Relaxed crystal structures

Li4V3O8 (P4332), relaxed in r2SCAN+U:
{"group": "P4_332", "cell": {"a": 8.24}, "sites": [["V", "12d", 0.125, 0.3711, 0.8789], ["Li", "4b", 0.625, 0.625, 0.625], ["Li", "12d", 0.125, 0.6315, 0.6185], ["O", "8c", 0.3846, 0.3846, 0.3846], ["O", "24e", 0.1357, 0.8493, 0.1212]]}

Li5V3O8 (P212121), relaxed in r2SCAN+U:
{"group": "P2_12_12_1", "cell": {"a": 8.133, "b": 8.227, "c": 8.235}, "sites": [["Li", "4a", 0.1244, 0.1239, 0.1133], ["Li", "4a", 0.1239, 0.8735, 0.8681], ["Li", "4a", 0.1253, 0.6269, 0.6248], ["Li", "4a", 0.1264, 0.3764, 0.8745], ["Li", "4a", 0.1328, 0.3841, 0.3763], ["V", "4a", 0.1137, 0.8737, 0.3758], ["V", "4a", 0.1231, 0.1272, 0.63], ["V", "4a", 0.1233, 0.6303, 0.127], ["O", "4a", 0.109, 0.3795, 0.1285], ["O", "4a", 0.112, 0.627, 0.8824], ["O", "4a", 0.1189, 0.1186, 0.3835], ["O", "4a", 0.1233, 0.6386, 0.3675], ["O", "4a", 0.1285, 0.8923, 0.6109], ["O", "4a", 0.1304, 0.8764, 0.1338], ["O", "4a", 0.1351, 0.3559, 0.6208], ["O", "4a", 0.141, 0.1206, 0.8608]]}

Li9V15O32 (P-1), relaxed in r2SCAN+U:
{"group": "P-1", "cell": {"a": 8.338, "b": 8.29, "c": 8.171, "alpha": 89.74, "beta": 89.79, "gamma": 89.69}, "sites": [["Li", "1a", 0, 0, 0], ["Li", "2i", 0.3724, 0.3764, 0.3728], ["Li", "2i", 0.3791, 0.875, 0.8748], ["Li", "2i", 0.8734, 0.3769, 0.8773], ["Li", "2i", 0.8734, 0.8715, 0.3782], ["V", "1g", 0, 0.5, 0.5], ["V", "1f", 0.5, 0, 0.5], ["V", "1e", 0.5, 0.5, 0], ["V", "2i", 0.0012, 0.2577, 0.2328], ["V", "2i", 0.2327, 0.0001, 0.256], ["V", "2i", 0.2568, 0.233, -0.0054], ["V", "2i", 0.5084, 0.2476, 0.7391], ["V", "2i", 0.2528, 0.5021, 0.7532], ["V", "2i", 0.2454, 0.7469, 0.5048], ["O", "2i", 0.2391, 0.2391, 0.2385], ["O", "2i", 0.25, 0.0219, 0.0119], ["O", "2i", 0.0165, 0.2476, 0.0184], ["O", "2i", 0.0234, 0.0145, 0.2524], ["O", "2i", 0.2342, 0.7361, 0.7533], ["O", "2i", 0.2446, 0.5069, 0.5217], ["O", "2i", 0.0116, 0.7375, 0.5209], ["O", "2i", 0.0131, 0.5097, 0.7418], ["O", "2i", 0.7418, 0.2341, 0.7445], ["O", "2i", 0.7368, 0.0159, 0.5066], ["O", "2i", 0.5102, 0.2479, 0.5143], ["O", "2i", 0.5215, 0.0113, 0.7393], ["O", "2i", 0.7299, 0.7423, 0.2409], ["O", "2i", 0.7439, 0.5223, 0.0167], ["O", "2i", 0.5112, 0.7386, 0.0183], ["O", "2i", 0.5118, 0.5123, 0.2404]]}

Li3V2O5 (Fddd), relaxed in r2SCAN+U:
{"group": "Fddd", "origin": 2, "cell": {"a": 5.825, "b": 8.233, "c": 28.895}, "sites": [["V", "16g", 0.125, 0.125, 0.1735], ["V", "16g", 0.125, 0.125, 0.2754], ["Li", "16g", 0.125, 0.125, 0.3773], ["Li", "16g", 0.125, 0.125, 0.4757], ["Li", "16g", 0.125, 0.125, 0.5772], ["O", "16e", 0.3573, 0.125, 0.125], ["O", "32h", 0.3594, 0.1238, 0.2244], ["O", "32h", 0.3676, 0.1044, 0.323]]}

CaV2O4 (P21/c), relaxed in r2SCAN+U:
{"group": "P2_1/c", "cell": {"a": 3.021, "b": 9.195, "c": 11.024, "beta": 104.49}, "sites": [["Ca", "4e", 0.1021, 0.2443, 0.346], ["V", "4e", 0.1478, 0.5671, 0.3884], ["V", "4e", 0.3552, 0.0807, 0.605], ["O", "4e", 0.0183, 0.5222, 0.7808], ["O", "4e", 0.2815, 0.6166, 0.0252], ["O", "4e", 0.3118, 0.5814, 0.5728], ["O", "4e", 0.4204, 0.21, 0.1635]]}

Li5V3O8 (C2/c), relaxed in r2SCAN+U:
{"group": "C2/c", "cell": {"a": 9.928, "b": 5.835, "c": 10.005, "beta": 109.05}, "sites": [["V", "4a", 0, 0, 0], ["V", "4e", 0, 0.2564, 0.25], ["V", "4d", 0.25, 0.25, 0.5], ["Li", "4b", 0, 0.5, 0], ["Li", "4c", 0.25, 0.25, 0], ["Li", "4e", 0, 0.7382, 0.25], ["Li", "8f", 0.7461, -0.0052, 0.2454], ["O", "8f", 0.8726, 0.0092, 0.1229], ["O", "8f", 0.8765, 0.4781, 0.1283], ["O", "8f", 0.1123, 0.2347, 0.1315], ["O", "8f", 0.8724, 0.2426, 0.8897]]}

Li5V3O8 (P2/m), relaxed in r2SCAN+U:
{"group": "P2/m", "cell": {"a": 10.027, "b": 2.91, "c": 5.044, "beta": 108.91}, "sites": [["V", "1a", 0, 0, 0], ["V", "2n", 0.2641, 0.5, 0.9839], ["Li", "1d", 0.5, 0, 0], ["Li", "1f", 0, 0.5, 0.5], ["Li", "1h", 0.5, 0.5, 0.5], ["Li", "2m", 0.2489, 0, 0.4887], ["O", "2m", 0.1337, 0, 0.7711], ["O", "2n", 0.3646, 0.5, 0.7652], ["O", "2m", 0.3629, 0, 0.2269], ["O", "2n", 0.1229, 0.5, 0.2223]]}
